Relaxed point defects in Bi2WO6 (Aea2)

Each is one defect in a periodic cell, named by the atoms that it adds and removes. Nearby atoms may have rearranged, and its site needn't be the most stable one. Unless it was free, the lattice is the bulk crystal's, which may come from another functional.

One Bi vacancy (Bi15O48W8, charge -3), loosely relaxed in r2SCAN:
71
Lattice="5.4975 8.2774 2.7588 -5.4975 8.2774 2.7588 0 0 11.0352" pbc="T T T"
O 3.266 6.546 2.245
O -2.424 6.553 2.21
O 0.422 1.802 2.495
W -0.009 0.039 2.612
Bi -0.115 5.336 2.633
O 1.421 7.917 3.739
O -4.11 8.084 3.797
O -1.403 8.604 3.766
O 4.069 8.706 3.786
O -1.42 4.099 3.983
O 1.293 4.152 3.98
O 0.432 10.037 4.921
O -0.435 6.492 4.987
W 0.003 8.267 5.346
Bi -2.97 11.202 5.382
Bi 2.692 11.199 5.401
Bi 0.134 2.867 5.458
Bi -2.574 5.4 5.509
Bi 2.892 5.393 5.503
Bi -0.151 13.694 5.524
O 1.354 7.92 6.499
O -1.315 8.625 6.516
O 4.096 8.55 6.504
O -4.22 7.849 6.552
O -1.293 4.109 6.706
O 1.438 4.136 6.674
O -1.462 12.405 6.684
O 1.325 12.406 6.69
O -2.339 6.49 7.649
O -0.42 14.78 7.627
O 0.412 1.779 7.656
O 3.171 6.44 7.702
O -3.189 10.015 7.698
O 2.298 10.016 7.776
W 2.748 8.24 8.094
W -2.748 8.26 8.102
Bi 0.171 11.145 8.244
Bi -0.099 5.379 8.323
O -1.38 8.563 9.243
O 4.096 8.567 9.244
O 1.422 7.847 9.26
O -4.044 7.922 9.302
O -1.529 4.202 9.417
O 1.417 4.273 9.428
O -1.268 12.416 9.454
O 1.469 12.406 9.471
O 0.45 10.004 10.423
O -0.409 6.445 10.483
W 0.028 8.241 10.858
W 5.485 8.293 10.875
Bi -2.578 5.367 11.035
Bi 2.771 5.358 11.008
Bi -0.13 13.67 11.043
Bi -2.943 11.142 11.101
Bi 2.672 11.147 11.057
O 1.373 7.885 12.004
O -1.287 8.553 12.028
O 4.12 8.636 11.993
O -4.192 8.035 12.065
O -1.413 12.395 12.239
O 1.274 12.376 12.22
O -1.428 4.154 12.348
O 1.494 4.353 12.405
O 2.268 10.046 13.196
O -2.995 10.099 13.18
O -0.369 14.784 13.234
W -2.768 8.336 13.649
W 2.78 8.303 13.647
Bi 0.08 11.131 13.769
O -1.314 12.406 14.962
O 1.418 12.381 14.953

One Bi vacancy (Bi15O48W8, charge -2, atomic moments summing to 0.9 μB), loosely relaxed in r2SCAN:
71
Lattice="5.4975 8.2774 2.7588 -5.4975 8.2774 2.7588 0 0 11.0352" pbc="T T T"
O -2.291 6.546 2.246
O 3.291 6.559 2.199
O 0.425 1.798 2.451
W -0.005 0.041 2.601
Bi -0.219 5.295 2.708
O 1.426 7.896 3.713
O -1.383 8.636 3.746
O -4.085 8.065 3.78
O 4.065 8.698 3.781
O -1.463 4.064 4.003
O 1.234 4.168 4.001
O -0.425 6.467 4.85
O 0.456 10.014 4.931
W 0.014 8.25 5.311
Bi -3 11.244 5.411
Bi 2.632 11.156 5.429
Bi 0.133 2.849 5.518
Bi -2.619 5.384 5.546
Bi 2.893 5.418 5.535
Bi -0.16 13.692 5.535
O -4.215 7.853 6.539
O 1.342 7.87 6.477
O -1.323 8.563 6.467
O 4.101 8.553 6.495
O -1.289 4.11 6.716
O 1.455 4.135 6.689
O -1.498 12.412 6.684
O 1.297 12.389 6.706
O -0.416 14.778 7.618
O 0.436 1.781 7.661
O 3.185 6.441 7.701
O -2.35 6.477 7.659
O -3.171 10.017 7.661
O 2.274 9.995 7.736
W 2.758 8.237 8.094
W -2.745 8.26 8.084
Bi 0.147 11.126 8.269
Bi -0.097 5.385 8.363
O -1.368 8.578 9.209
O 4.101 8.58 9.244
O 1.429 7.843 9.254
O -4.036 7.932 9.292
O -1.528 4.192 9.444
O 1.434 4.288 9.461
O -1.261 12.427 9.464
O 1.463 12.391 9.483
O 0.457 10.01 10.418
O -0.433 6.456 10.468
W 0.023 8.245 10.846
W -5.48 8.293 10.882
Bi -2.592 5.356 11.032
Bi 2.796 5.424 11.006
Bi -0.104 13.68 11.035
Bi 2.678 11.124 11.076
Bi -2.92 11.173 11.11
O 1.368 7.878 11.988
O -1.295 8.578 12.007
O 4.157 8.657 11.997
O -4.145 8.002 12.061
O -1.392 12.419 12.24
O 1.288 12.382 12.23
O -1.441 4.137 12.37
O 1.453 4.475 12.462
O 2.262 10.042 13.185
O -2.992 10.115 13.202
O -0.363 14.793 13.241
W 2.786 8.303 13.631
W -2.749 8.359 13.641
Bi 0.062 11.147 13.754
O -1.357 12.401 14.959
O 1.402 12.374 14.963

One W vacancy (Bi16O48W7, charge -6), loosely relaxed in r2SCAN:
71
Lattice="5.4975 8.2774 2.7588 -5.4975 8.2774 2.7588 0 0 11.0352" pbc="T T T"
O 3.133 6.518 2.226
O 0.496 2.059 2.368
Bi -0.103 5.364 2.739
O 3.982 8.842 3.536
O -3.915 7.689 3.566
O 1.369 7.97 3.72
O -1.314 8.612 3.675
O -1.467 4.191 3.984
O 1.298 4.178 4.022
O -0.448 6.509 4.952
O 0.442 10.081 4.973
W 0.003 8.29 5.323
Bi 0.145 2.887 5.489
Bi 2.989 5.51 5.552
Bi -2.977 11.068 5.56
Bi 2.623 11.145 5.617
Bi -2.645 5.527 5.662
Bi -0.161 13.934 5.926
O -3.79 7.741 6.499
O 1.303 7.919 6.498
O -1.316 8.658 6.482
O 3.789 8.808 6.513
O -1.29 4.128 6.714
O 1.44 4.087 6.755
O -1.531 12.423 6.763
O 1.293 12.466 6.774
O 0.452 1.762 7.679
O -2.151 6.398 7.845
O 3.145 6.488 7.807
O -3.169 10.078 7.763
W -2.868 8.21 7.938
W 2.868 8.365 7.945
O 2.121 10.155 7.893
O -0.492 14.512 7.919
Bi -0.083 5.357 8.349
Bi 0.097 11.137 8.319
O -4.121 7.905 9.224
O 1.329 7.94 9.194
O -1.352 8.59 9.174
O 4.111 8.666 9.238
O -1.46 4.062 9.471
O 1.387 4.125 9.535
O 1.399 12.484 9.516
O -1.375 12.39 9.591
O -0.43 6.4 10.472
O 0.425 10.129 10.455
W 0.005 8.259 10.613
W -5.49 8.266 10.809
Bi -2.548 5.35 10.999
Bi 2.865 5.385 11.034
Bi -2.885 11.15 11.046
Bi 2.563 11.13 11.019
Bi -0.163 13.73 10.988
Bi 0.155 2.566 11.412
O 1.311 7.924 11.9
O -1.341 8.613 11.87
O 4.139 8.593 11.943
O -4.144 7.922 11.958
O -1.415 12.414 12.245
O 1.277 12.458 12.212
O -1.275 4.062 12.275
O 1.489 4.197 12.277
O 2.179 10.067 13.039
O -2.147 6.456 13.064
O -0.43 14.775 13.158
O -3.151 10.017 13.269
W -2.634 8.229 13.521
W 2.667 8.31 13.526
Bi 0.095 11.228 13.832
O 1.571 12.343 14.965
O -1.287 12.462 14.968

One W vacancy (Bi16O48W7, charge -5, atomic moments summing to 0.9 μB), loosely relaxed in r2SCAN:
71
Lattice="5.4975 8.2774 2.7588 -5.4975 8.2774 2.7588 0 0 11.0352" pbc="T T T"
O 3.164 6.526 2.182
O 0.624 1.995 2.305
Bi -0.129 5.401 2.75
O -3.931 7.713 3.582
O 4.003 8.771 3.585
O 1.382 7.949 3.727
O -1.315 8.592 3.665
O -1.452 4.171 3.974
O 1.3 4.195 4.043
O -0.438 6.498 4.951
O 0.437 10.073 4.957
W -0.007 8.292 5.316
Bi 0.121 2.887 5.51
Bi 2.861 5.513 5.623
Bi -2.984 11.113 5.588
Bi 2.624 11.184 5.561
Bi -2.629 5.513 5.667
Bi -0.107 13.87 5.683
O 1.282 7.932 6.514
O -1.352 8.645 6.45
O 3.815 8.74 6.521
O -3.865 7.719 6.556
O -1.297 4.119 6.723
O 1.292 12.472 6.718
O 1.433 4.101 6.754
O -1.461 12.564 6.803
O 0.464 1.773 7.677
O -2.156 6.388 7.811
O 3.118 6.47 7.804
O -3.172 10.079 7.758
O -0.489 14.397 7.793
W -2.884 8.215 7.942
W 2.868 8.37 7.946
O 2.139 10.154 7.888
Bi 0.119 11.132 8.334
Bi -0.106 5.386 8.375
O 1.323 7.937 9.224
O -1.344 8.567 9.172
O 4.117 8.662 9.237
O -4.109 7.903 9.25
O -1.459 4.065 9.477
O 1.386 4.115 9.544
O 1.392 12.492 9.511
O -1.392 12.42 9.579
O -0.427 6.38 10.49
O 0.406 10.146 10.45
W 0.005 8.259 10.616
W -5.493 8.279 10.816
Bi -2.53 5.364 10.993
Bi 2.852 5.408 11.026
Bi 2.561 11.118 11.045
Bi -0.168 13.72 11.018
Bi -2.876 11.148 11.051
Bi 0.209 2.606 11.357
O 1.297 7.955 11.916
O -1.358 8.588 11.872
O -4.16 7.923 11.977
O 4.148 8.633 11.955
O 1.277 12.451 12.224
O -1.281 4.051 12.286
O 1.489 4.211 12.284
O -1.413 12.41 12.26
O -2.184 6.433 13.095
O 2.219 10.08 13.097
O -0.442 14.785 13.18
O -3.143 10.028 13.273
W -2.649 8.229 13.527
W 2.691 8.306 13.55
Bi 0.094 11.214 13.82
O 1.537 12.375 14.974
O -1.263 12.492 14.973

One interstitial O atom (Bi16O49W8, charge -2), loosely relaxed in r2SCAN:
73
Lattice="5.4975 8.2774 2.7588 -5.4975 8.2774 2.7588 0 0 11.0352" pbc="T T T"
O 0.506 1.767 2.17
Bi -0.139 5.377 2.764
O 1.533 7.951 3.648
O 4.198 8.696 3.553
O -1.325 8.471 3.698
O -4.032 7.89 3.765
O -1.485 4.129 3.946
O 1.274 4.127 3.943
O -0.396 6.463 5.136
O 0.217 9.988 5.157
W 5.437 8.294 5.3
Bi 0.148 2.829 5.527
Bi 2.841 5.474 5.53
Bi -2.873 11.126 5.517
Bi -0.157 13.717 5.506
Bi -2.594 5.462 5.567
Bi 2.561 11.117 5.574
W -0.257 8.276 5.661
O -2.162 8.372 5.963
O 4.018 8.736 6.325
O 1.453 7.874 6.408
O -4.436 7.843 6.594
O -1.297 4.107 6.71
O 1.451 4.147 6.71
O 1.275 12.448 6.709
O -1.48 12.46 6.69
O -0.576 8.548 7.528
O 0.488 1.82 7.617
O 3.255 6.492 7.646
O -0.528 14.806 7.602
O -3.134 10.072 7.69
O 2.234 10.085 7.71
O -2.35 6.423 7.755
W -2.607 8.29 8.004
W 2.697 8.266 8
Bi -0.137 5.392 8.267
Bi 0.112 11.149 8.252
O -4.134 7.931 9.139
O 4.117 8.639 9.087
O 1.457 7.876 9.231
O -1.432 4.085 9.467
O 1.326 4.125 9.457
O -1.336 12.436 9.481
O 1.443 12.435 9.478
O -1.699 8.589 9.571
O -0.427 6.466 10.43
O 0.416 10.019 10.382
W -5.399 8.268 10.698
W -0.027 8.256 10.828
Bi 0.176 2.857 11.026
Bi -2.623 5.37 11.026
Bi 2.919 5.448 11.018
Bi 2.63 11.115 10.996
Bi -2.855 11.153 10.983
Bi -0.098 13.718 11.01
O 4.199 8.636 11.816
O 1.383 7.91 11.914
O -4.122 7.979 11.94
O -1.221 8.607 12.118
O -1.28 4.115 12.234
O 1.444 4.188 12.238
O -1.395 12.381 12.234
O 1.299 12.381 12.22
O -2.361 6.45 13.148
O 3.242 6.498 13.109
O 2.311 10.067 13.103
O -0.42 14.745 13.165
O -3.123 10.031 13.267
W 2.793 8.3 13.508
W -2.708 8.239 13.629
Bi 0.107 11.156 13.732
O -1.289 12.415 14.96
O 1.445 12.36 14.968

One interstitial O atom (Bi16O49W8, charge -1, atomic moments summing to 0.9 μB), loosely relaxed in r2SCAN:
73
Lattice="5.4975 8.2774 2.7588 -5.4975 8.2774 2.7588 0 0 11.0352" pbc="T T T"
O 0.479 1.763 2.156
Bi -0.137 5.39 2.766
O -4.051 7.908 3.74
O 1.381 7.952 3.684
O -1.327 8.5 3.657
O 4.071 8.66 3.684
O -1.469 4.126 3.952
O 1.282 4.134 3.955
O -0.383 6.462 5.04
O 0.332 10.026 5.005
W 5.468 8.282 5.323
Bi 0.136 2.851 5.518
Bi -2.604 5.429 5.535
Bi 2.852 5.451 5.533
W -0.073 8.266 5.46
Bi -2.868 11.122 5.528
Bi 2.583 11.123 5.538
Bi -0.154 13.703 5.514
O -1.968 8.54 5.953
O 1.566 7.879 6.303
O -4.295 7.862 6.533
O 4.132 8.698 6.455
O -1.3 4.115 6.707
O 1.446 4.138 6.72
O -1.452 12.428 6.71
O 1.293 12.443 6.706
O -0.505 8.549 7.294
O 0.444 1.784 7.632
O -0.489 14.794 7.644
O -2.299 6.483 7.699
O 3.218 6.477 7.679
O -3.12 10.075 7.688
O 2.249 10.063 7.686
W 2.702 8.262 8.018
W -2.705 8.277 8.074
Bi -0.132 5.394 8.271
Bi 0.119 11.16 8.252
O -4.153 7.931 9.12
O 1.365 7.892 9.167
O 4.04 8.609 9.201
O -1.446 4.103 9.463
O 1.314 4.127 9.471
O -1.632 8.6 9.483
O -1.326 12.42 9.49
O 1.455 12.436 9.476
O -0.429 6.467 10.433
O 0.417 10.021 10.395
W -5.485 8.276 10.79
W -0.008 8.251 10.833
Bi 0.15 2.858 11.033
Bi -2.63 5.382 11.034
Bi 2.879 5.42 11.033
Bi -2.863 11.147 11.012
Bi 2.609 11.128 11.014
Bi -0.13 13.697 11.024
O 1.39 7.908 11.925
O -4.125 7.964 11.934
O 4.192 8.619 11.961
O -1.255 8.589 12.073
O -1.302 4.112 12.233
O 1.427 4.174 12.227
O -1.438 12.401 12.239
O 1.286 12.387 12.226
O -2.37 6.446 13.161
O 3.172 6.493 13.195
O -3.139 10.033 13.235
O 2.286 10.049 13.153
O -0.419 14.762 13.185
W -2.723 8.243 13.603
W 2.717 8.277 13.59
Bi 0.106 11.134 13.773
O -1.3 12.422 14.978
O 1.438 12.384 14.979

One interstitial Bi atom (Bi17O48W8, charge +5), loosely relaxed in r2SCAN:
73
Lattice="5.4975 8.2774 2.7588 -5.4975 8.2774 2.7588 0 0 11.0352" pbc="T T T"
O 0.357 1.809 2.104
Bi -0.154 5.592 2.179
O 3.077 6.455 2.199
O -4.174 7.978 3.57
O -1.311 4.312 3.679
O 1.26 8.012 3.703
O 1.448 4.552 3.773
O -1.491 8.669 3.861
O 3.965 8.406 3.955
O -0.534 6.544 5.004
O 0.437 10.128 5.091
W -5.392 8.308 5.248
Bi 0.009 4.589 5.252
W 0.051 8.379 5.314
Bi -0.084 13.631 5.432
Bi -3.127 5.612 5.526
Bi 3.206 5.569 5.492
Bi -2.884 11.249 5.484
Bi 2.674 11.195 5.465
Bi 0.05 1.563 5.576
O -3.898 8.079 6.243
O 1.396 7.92 6.414
O -1.508 4.316 6.597
O -1.245 8.638 6.644
O 1.459 4.474 6.694
O 4.462 8.53 6.678
O -1.35 12.379 6.718
O 1.39 12.44 6.737
O 2.447 9.974 7.641
O 0.289 1.764 7.749
O 3.201 6.482 7.695
O -3.274 10.12 7.717
O -2.566 6.512 7.839
O -0.112 14.665 7.816
W -2.623 8.328 7.994
W 2.652 8.199 8.099
Bi 0.107 11.141 8.245
Bi -0.17 5.564 8.516
O -4.364 8.11 8.953
O 1.271 7.847 9.175
O -1.496 4.157 9.45
O 3.96 8.534 9.389
O -1.524 8.599 9.367
O 1.272 4.21 9.465
O -1.298 12.38 9.492
O 1.359 12.451 9.517
O 0.478 10.05 10.403
O -0.449 6.493 10.605
Bi 0.078 2.85 10.938
Bi -2.781 5.406 10.943
W 0.027 8.339 10.901
Bi 2.886 5.405 11.019
Bi -2.929 11.185 11.043
Bi 2.63 11.104 11.052
Bi -0.113 13.628 11.058
O -3.948 7.977 11.852
O 1.422 7.976 11.961
O -1.375 4.162 12.098
O -1.203 8.731 12.138
O 1.384 4.16 12.156
O 4.351 8.467 12.27
O -1.439 12.339 12.272
O 1.282 12.332 12.26
O -2.303 6.574 13.155
O 2.473 10.009 13.2
O -3.165 10.105 13.152
O -0.321 14.69 13.323
W -2.718 8.334 13.598
W 2.729 8.224 13.674
W 0.024 16.451 13.732
Bi 0.064 11.139 13.755
O -1.353 12.367 15.011
O 1.394 12.423 15.01

One interstitial Bi atom (Bi17O48W8, charge +3), loosely relaxed in r2SCAN:
73
Lattice="5.4975 8.2774 2.7588 -5.4975 8.2774 2.7588 0 0 11.0352" pbc="T T T"
O 0.311 1.679 2.165
O 2.805 6.361 2.228
Bi 0.038 5.431 2.644
Bi -3.449 5.604 2.962
O 4.221 8.342 3.631
O -1.716 4.449 3.699
O -1.154 8.915 3.67
O -3.717 8.026 3.799
O 1.516 8.035 3.883
O 1.108 4.028 3.977
O -0.462 6.618 4.946
O 0.592 10.106 5.024
W 0.001 8.337 5.406
Bi -3.091 10.987 5.544
Bi -0.854 13.703 5.47
Bi 0.082 2.747 5.633
Bi 2.772 5.332 5.626
Bi 2.652 10.785 5.706
Bi -2.576 5.582 5.893
O 4.125 8.368 6.425
O -1.413 8.721 6.47
O -4.134 7.9 6.563
O 1.263 7.977 6.639
O 1.41 4.077 6.743
O 1.228 12.11 6.687
O -1.251 4.187 6.759
O -1.684 12.298 6.799
O -0.183 14.648 7.647
O 0.343 1.728 7.718
O 3.032 6.344 7.774
O -2.243 6.521 7.84
O 2.535 9.992 7.769
O -3.321 10.068 7.793
W 0.041 16.426 8.104
W 2.815 8.155 8.166
W -2.716 8.356 8.166
Bi 0.023 5.453 8.277
Bi 0.114 11.131 8.324
O 4.26 8.384 9.185
O -1.301 8.786 9.187
O -1.354 4.173 9.418
O -3.919 7.956 9.417
O 1.551 7.964 9.411
O 1.334 4.153 9.497
O -1.311 12.385 9.514
O 1.468 12.453 9.546
O -0.389 6.643 10.416
O 0.593 10.117 10.417
Bi -2.513 5.466 10.769
Bi 2.796 5.267 10.911
W 0.031 8.399 10.866
Bi 0.032 2.89 11.014
Bi -2.83 11.095 11.042
Bi 2.673 11.139 11.006
Bi -0.097 13.639 11.082
O -1.363 9.004 11.885
O 4.067 8.425 11.983
O -1.185 4.325 12.105
O 1.427 4.079 12.24
O -4.17 8.038 12.174
O 1.218 8.082 12.168
O 1.405 12.425 12.244
O -1.391 12.333 12.25
O -1.949 6.858 12.993
O 2.491 10.097 13.342
O -3.14 10.269 13.269
O -0.254 14.675 13.315
W 2.74 8.302 13.648
W -2.518 8.591 13.592
W 0.027 16.471 13.704
Bi 0.267 11.202 13.925
O -1.422 12.269 14.972
O 1.645 12.554 15.014

One interstitial Bi atom (Bi17O48W8, charge +4, atomic moments summing to 0.9 μB), loosely relaxed in r2SCAN:
73
Lattice="5.4975 8.2774 2.7588 -5.4975 8.2774 2.7588 0 0 11.0352" pbc="T T T"
O 0.316 1.822 2.147
O 3.125 6.464 2.161
Bi -0.19 5.615 2.262
O -4.184 8.004 3.575
O 1.451 4.589 3.701
O 1.271 7.936 3.691
O -1.494 4.434 3.761
O 3.969 8.426 3.91
O -1.474 8.542 3.874
O 0.438 10.058 5.033
O -0.399 6.434 5.112
W -5.4 8.291 5.221
Bi 0.06 4.385 5.309
W 0.058 8.306 5.304
Bi -0.099 13.647 5.434
Bi 0.031 1.438 5.481
Bi -3.011 5.546 5.459
Bi 3.196 5.606 5.499
Bi 2.682 11.214 5.466
Bi -2.892 11.292 5.455
O -3.95 8.089 6.28
O 1.428 7.938 6.427
O 4.371 8.441 6.598
O -1.242 8.593 6.634
O -1.526 4.369 6.724
O -1.373 12.396 6.712
O 1.344 12.415 6.728
O 1.538 4.573 6.819
O 0.259 1.778 7.655
O 3.209 6.462 7.731
O 2.497 9.987 7.695
O -3.268 10.117 7.755
O -0.141 14.664 7.752
O -2.562 6.51 7.869
W -2.605 8.321 8
W 2.629 8.182 8.093
Bi 0.096 11.147 8.234
Bi -0.185 5.564 8.487
O -4.337 8.052 8.978
O 1.244 7.845 9.171
O 3.951 8.47 9.389
O -1.516 8.604 9.376
O -1.488 4.147 9.485
O 1.258 4.214 9.478
O -1.281 12.399 9.474
O 1.371 12.441 9.478
O 0.465 10.048 10.4
O -0.478 6.507 10.618
Bi 0.084 2.884 10.944
W 0.025 8.336 10.908
Bi -2.765 5.424 10.958
Bi 2.888 5.431 11.013
Bi 2.655 11.159 10.99
Bi -2.928 11.278 10.973
Bi -0.088 13.659 11.049
O 1.442 7.957 11.941
O -3.953 8.075 11.86
O -1.363 4.166 12.137
O 1.374 4.2 12.151
O 4.334 8.529 12.24
O -1.178 8.728 12.174
O 1.287 12.348 12.234
O -1.435 12.382 12.241
O -2.36 6.574 13.108
O 2.414 10.007 13.223
O -3.113 10.127 13.229
O -0.292 14.705 13.361
W -2.722 8.351 13.596
W 2.723 8.232 13.651
Bi 0.083 11.14 13.734
W 0.022 16.489 13.719
O -1.356 12.371 14.997
O 1.403 12.408 14.998

One interstitial W atom (Bi16O48W9, charge +6), loosely relaxed in r2SCAN:
73
Lattice="5.4975 8.2774 2.7588 -5.4975 8.2774 2.7588 0 0 11.0352" pbc="T T T"
O 0.351 1.796 2.048
Bi -0.107 5.568 2.127
O 2.97 6.441 2.208
O -4.124 7.901 3.621
O 1.252 8.102 3.719
O 1.168 4.313 3.847
O -1.366 4.404 3.781
O 3.99 8.349 3.928
O -1.426 8.565 3.852
W -0.117 4.71 5.228
O -0.317 6.471 5.206
O 0.393 10.25 5.165
W -5.444 8.331 5.282
W 0.08 8.51 5.32
Bi -0.158 13.642 5.404
Bi -3.271 5.644 5.462
Bi 3.165 5.564 5.517
Bi -2.933 11.221 5.54
Bi 2.686 11.264 5.52
Bi 0.182 1.716 5.639
O -3.944 8.099 6.277
O -1.416 4.154 6.385
O 1.44 8.067 6.403
O 1.219 4.334 6.455
O -1.249 8.618 6.594
O 4.411 8.62 6.659
O -1.432 12.408 6.71
O 1.317 12.48 6.734
O -2.511 6.469 7.735
O 3.171 6.514 7.657
O 2.408 10.044 7.721
O -3.163 10.112 7.718
O 0.35 1.751 7.798
O -0.142 14.647 7.914
W -2.63 8.263 7.997
W 2.701 8.268 8.111
Bi 0.059 11.134 8.264
Bi -0.103 5.585 8.551
O -4.291 8.135 8.987
O 1.333 7.88 9.2
O -1.46 8.49 9.324
O -1.46 4.17 9.413
O 1.335 4.193 9.429
O 4.038 8.559 9.367
O -1.37 12.371 9.515
O 1.332 12.466 9.5
O 0.447 10.076 10.396
O -0.344 6.447 10.626
Bi 0.077 2.818 10.918
Bi -2.772 5.406 10.941
W 0.035 8.351 10.882
Bi 2.877 5.401 11.013
Bi 2.642 11.125 11.038
Bi -0.139 13.641 11.039
Bi -2.864 11.09 11.111
O -3.973 7.938 11.899
O 1.411 8.051 11.981
O -1.359 4.136 12.11
O 1.38 4.154 12.134
O -1.238 8.711 12.081
O 4.323 8.401 12.241
O -1.403 12.309 12.289
O 1.302 12.354 12.256
O -2.266 6.539 13.126
O 2.55 10.029 13.191
O -3.141 10.063 13.193
O -0.294 14.671 13.28
W -2.705 8.274 13.613
W 2.72 8.236 13.665
Bi 0.075 11.172 13.739
W 0.026 16.424 13.727
O -1.353 12.369 14.999
O 1.398 12.458 15.018

O in place of one Bi atom (Bi15O49W8, charge +1), loosely relaxed in r2SCAN:
72
Lattice="5.4975 8.2774 2.7588 -5.4975 8.2774 2.7588 0 0 11.0352" pbc="T T T"
O -2.291 6.493 2.243
O 3.183 6.468 2.186
O 0.458 1.752 2.424
Bi -0.195 5.672 2.958
O 1.353 7.869 3.708
O -1.403 8.65 3.746
O -4.101 7.986 3.769
O 4.03 8.611 3.765
O -1.476 4.209 3.932
O 1.272 4.207 3.933
O -0.478 6.495 4.987
O 0.507 10.061 4.957
W -0.023 8.32 5.345
W 5.484 8.281 5.344
Bi 0.051 2.907 5.51
Bi -2.703 5.396 5.532
Bi 2.867 5.391 5.536
Bi -2.968 11.07 5.635
Bi 2.594 11.082 5.61
Bi -0.177 13.674 5.617
O -4.243 7.824 6.544
O 1.291 7.934 6.499
O 4.084 8.551 6.462
O -1.375 8.674 6.471
O -1.376 4.117 6.706
O 1.399 4.126 6.678
O -1.484 12.343 6.772
O 1.276 12.367 6.762
O -3.245 10.042 7.621
O -0.427 14.715 7.644
O 0.398 1.778 7.695
O -2.33 6.525 7.695
O 3.17 6.472 7.717
O 2.323 10.056 7.684
W -0.017 0.031 8.132
W 2.76 8.248 8.091
W -2.791 8.257 8.108
Bi -0.089 5.433 8.324
Bi 0.102 11.086 8.344
O 1.402 7.925 9.227
O -1.456 8.673 9.232
O -4.1 7.892 9.293
O 4.079 8.613 9.251
O -1.503 4.21 9.44
O 1.545 4.416 9.392
O -1.324 12.391 9.521
O 1.401 12.41 9.531
O -0.477 6.503 10.376
O 0.437 10.038 10.475
Bi -2.694 5.416 10.869
Bi 3.039 5.376 10.945
W 0.009 8.253 10.853
Bi 2.693 11.148 11.045
Bi -0.098 13.671 10.962
Bi -2.916 11.167 11.099
O 0.146 3.784 11.472
O 1.357 7.84 11.965
O -4.179 7.914 12.023
O -1.301 8.557 12.025
O 4.138 8.605 12.029
O -0.979 4.112 12.19
O 1.242 4.184 12.168
O -1.336 12.384 12.262
O 1.344 12.465 12.253
O -3.103 10.04 13.158
O 2.245 9.996 13.181
O -0.519 14.763 13.241
W -2.768 8.318 13.629
W 2.74 8.254 13.619
Bi 0.184 11.13 13.804
O -1.365 12.335 15.007
O 1.61 12.368 14.953

O in place of one Bi atom (Bi15O49W8, charge +3), loosely relaxed in r2SCAN:
72
Lattice="5.4975 8.2774 2.7588 -5.4975 8.2774 2.7588 0 0 11.0352" pbc="T T T"
O -2.34 6.401 2.359
O 0.502 1.75 2.551
Bi -0.182 5.693 2.984
O -1.293 8.628 3.61
O 4.11 8.635 3.725
O 1.46 7.829 3.772
O -4.023 8.071 3.787
O -1.412 4.186 4.008
O 1.349 4.229 3.968
O 0.56 10.054 4.928
O -0.489 6.524 4.981
W -0.006 8.325 5.343
Bi 0.052 2.974 5.429
W -5.425 8.266 5.35
Bi -2.737 5.397 5.524
Bi 2.898 5.518 5.534
Bi 2.631 11.083 5.591
Bi -0.117 13.695 5.585
Bi -2.906 11.072 5.665
O 4.13 8.469 6.417
O -1.427 8.77 6.359
O -4.143 7.744 6.55
O 1.224 7.957 6.578
O 1.154 4.441 6.701
O -1.426 4.066 6.787
O -1.398 12.344 6.788
O 1.323 12.379 6.761
O 2.433 10.083 7.605
O -0.364 14.71 7.623
O 0.508 1.744 7.683
O -1.977 6.513 7.651
O 3.134 6.492 7.725
O -3.238 10.026 7.688
W -0.004 0.039 8.119
W -2.704 8.266 8.072
W 2.828 8.297 8.083
Bi -0.266 5.165 8.307
Bi 0.043 11.177 8.271
O -1.347 8.71 9.137
O 4.233 8.619 9.156
O 1.409 4.403 9.33
O -3.929 7.778 9.29
O 1.541 8.128 9.311
O -1.606 4.081 9.487
O -1.395 12.419 9.486
O 1.349 12.425 9.534
O -0.34 6.456 10.038
O 0.317 10.036 10.674
W 0.026 8.214 10.784
Bi -2.811 5.373 10.868
Bi 3.041 5.452 11.006
Bi -0.18 13.695 10.984
Bi 2.502 11.039 11.074
Bi -2.917 11.162 11.107
O 0.13 3.739 11.491
O -1.405 8.231 11.855
O 1.286 7.78 11.982
O 4.12 8.66 11.955
O 1.242 4.097 12.131
O -4.224 7.848 12.052
O -0.963 4.103 12.199
O -1.428 12.409 12.27
O 1.275 12.476 12.279
O -2.971 9.99 13.018
O 3.239 6.492 13.177
O 2.198 9.967 13.182
O -0.536 14.756 13.237
W -2.72 8.257 13.583
W 2.784 8.263 13.634
Bi 0.095 11.098 13.826
O -1.377 12.356 15.034
O 1.544 12.374 14.954
